Trigonal Ba2CN2F2 from first principles

This crystal was derived from Sr2CN2F2 (P-3m1; itself a constructed crystal) by replacing Sr by Ba.

How was it computed?
We optimised the atoms and lattice with plane-wave r2SCAN in VASP, keeping the symmetry. We then ran the hybrid HSE06 (Quantum ESPRESSO) on the result. For comparison we relaxed it with PBEsol (VASP).

Computing times, on virtual CPUs of a shared AMD EPYC server
Method | k-points | One run
r2SCAN (VASP) | 8×8×3 | not given
PBEsol (VASP) | 8×8×3 | not given
revTPSS (VASP) | 8×8×3 | not given
HSE06 (Quantum ESPRESSO) | 4×4×2 | 4.4 min on 6 CPUs
B1WC (VASP) | 4×4×2 | not given
HSE06+BSE (VASP) | 10×10×4 | not given
One run is the wall time to compute the 7-atom cell from scratch, at fixed geometry with those k-points, plus any analysis of its bands, orbitals and charges, which differs between methods. Semilocal runs correct the energies, forces and stresses of B1WC (VASP) for a coarse k-mesh, and a single run's time leaves them out. The time of a method with +BSE in its name includes its semilocal bands and screening, but not the run whose gap it borrows.

The formation energy's elemental references include diamond-cubic C.

Where are the atoms?
The crystal is trigonal (P-3m1). Its primitive cell in extended XYZ format, in Å:
7
Lattice="4.3438 0 0 -2.1719 3.7618 0 0 0 8.6114" pbc="T T T"
C 0 0 0
N 0 0 1.235
N 0 0 7.377
F 0 2.508 5.152
F 2.172 1.254 3.459
Ba 0 2.508 2.505
Ba 2.172 1.254 6.106

Ba has 4 F at 2.65 to 2.68 and 3 N at 2.81 Å.

What does the calculation predict?
Property | r2SCAN | HSE06 | PBEsol
Band gap (eV) | 3.85 | 4.67 | 3.59
Formation energy (eV/atom) | −2.373 | n/a | −2.182
Volume per atom (Å³) | 20.10 | n/a | 19.56
Mean static permittivity | n/a | n/a | 8.3
Bulk modulus (GPa) | n/a | n/a | 56
Harmonic-mean electron mass (m_e) | 0.609 | n/a | 0.601

In r2SCAN the gap is indirect; the valence edge is mainly N p. TASK in the program GPAW has no result, as it didn't converge within the allowed steps. Excitons were added by the Bethe-Salpeter equation (HSE06+BSE, in VASP), on PBEsol bands moved rigidly to the gap of HSE06. In tests, such excitons' binding energies lay up to 35% above those of published calculations. The ions are held still. In a polar crystal their screening weakens the real binding, at times severalfold if it is well under 1 eV. The equation's k-mesh and limited bands can put its refractive index 5% off, or 10% near the absorption edge. HSE06's gap is often 1 to 3 eV too narrow in a wide-gap crystal, and about 1 eV in a thin film, which puts the excitons too low by as much, and an index up to 15% too high. In HSE06+BSE, the lowest direct exciton's binding energy is 1.30 eV and the mean refractive index at 589 nm is 1.73. The binding energy counts from the smallest direct gap, and that exciton is dark or weak.

What is known of its stability?
At 0 K, r2SCAN finds no imaginary vibration at the zone centre.